Relaxed point defects in ZnSnIn2Ga4N8 (P-4)

Each is one defect in a periodic cell, named by the atoms that it adds and removes. Nearby atoms may have rearranged, and its site needn't be the most stable one. Unless it was free, the lattice is the bulk crystal's, which may come from another functional.

One N vacancy (Ga20In10N39Sn5Zn5), relaxed in r2SCAN:
79
Lattice="4.7221 0 -9.2424 -4.7221 9.4441 0 14.1662 -14.1662 9.2424" pbc="T T T"
N 3.493 3.507 -8.099
N 1.348 5.823 -8.13
In 4.922 2.161 -7.201
Ga 2.415 4.677 -7.021
N 8.243 -3.665 -5.769
N 3.552 1.043 -5.783
N 1.221 3.67 -5.762
N 5.912 -1.061 -5.738
Ga 9.447 -4.738 -4.658
Sn 2.396 2.355 -4.661
Sn 11.79 -7.069 -4.607
Sn 7.09 -2.367 -4.618
Ga 4.71 -0.003 -4.607
Ga 0.006 4.712 -4.624
N 10.483 -3.517 -3.502
N 3.66 -1.202 -3.465
N 8.394 -1.205 -3.478
N 5.765 1.204 -3.471
N 3.676 3.516 -3.495
N 1.034 5.939 -3.487
In 11.777 -4.713 -2.21
Ga 4.714 -2.355 -2.21
Ga 9.449 -2.359 -2.22
In 2.348 0.012 -2.187
In 7.081 -0.006 -2.174
Ga 0.012 2.356 -2.247
Ga 4.726 2.371 -2.236
In 2.365 4.754 -2.226
N 15.321 -10.777 -1.095
N 13.037 -8.132 -1.097
N 10.573 -6.037 -1.1
N 8.305 -3.402 -1.101
N 5.838 -1.304 -1.087
N 3.567 1.335 -1.086
N 1.127 3.429 -1.118
N -1.141 6.052 -1.082
Zn 13.988 -4.863 -0.117
Ga 2.461 2.536 -0.095
Ga 16.551 -11.809 0.023
Zn 14.176 -9.457 0.004
Ga 11.79 -7.104 0
Zn 9.468 -4.69 -0.006
Ga 7.075 -2.354 0.009
Zn 4.71 0.012 0.016
Zn -0.012 4.729 0.03
Ga -2.377 7.089 0.016
N 10.748 -8.311 1.115
N 12.844 -5.89 1.133
N 8.135 -5.823 1.132
N 6.016 -3.564 1.118
N 10.771 -3.595 1.113
N 3.326 -1.054 1.117
N 8.128 -1.13 1.109
Ga 11.803 -9.445 2.229
In 9.447 -7.079 2.203
In 14.183 -7.125 2.195
Ga 7.053 -4.698 2.247
Ga 11.811 -4.723 2.243
In 9.447 -2.36 2.184
In 4.688 -2.315 2.175
Ga 2.296 0.045 2.289
N 12.956 -8.402 3.494
N 10.653 -5.771 3.495
N 8.232 -3.667 3.489
N 5.917 -1.037 3.486
N 3.502 1.065 3.5
N 1.198 3.64 3.455
Sn 11.809 -7.085 4.629
Ga 9.443 -4.714 4.622
Sn 7.076 -2.35 4.617
Ga 4.719 0.004 4.633
N 15.234 -12.948 5.741
N 13.118 -10.653 5.762
N 10.494 -8.232 5.768
N 8.393 -5.922 5.763
Ga 9.435 -7.091 7.011
In 11.812 -9.443 7.071
N 13.051 -12.861 8.134
N 10.562 -6.02 8.154
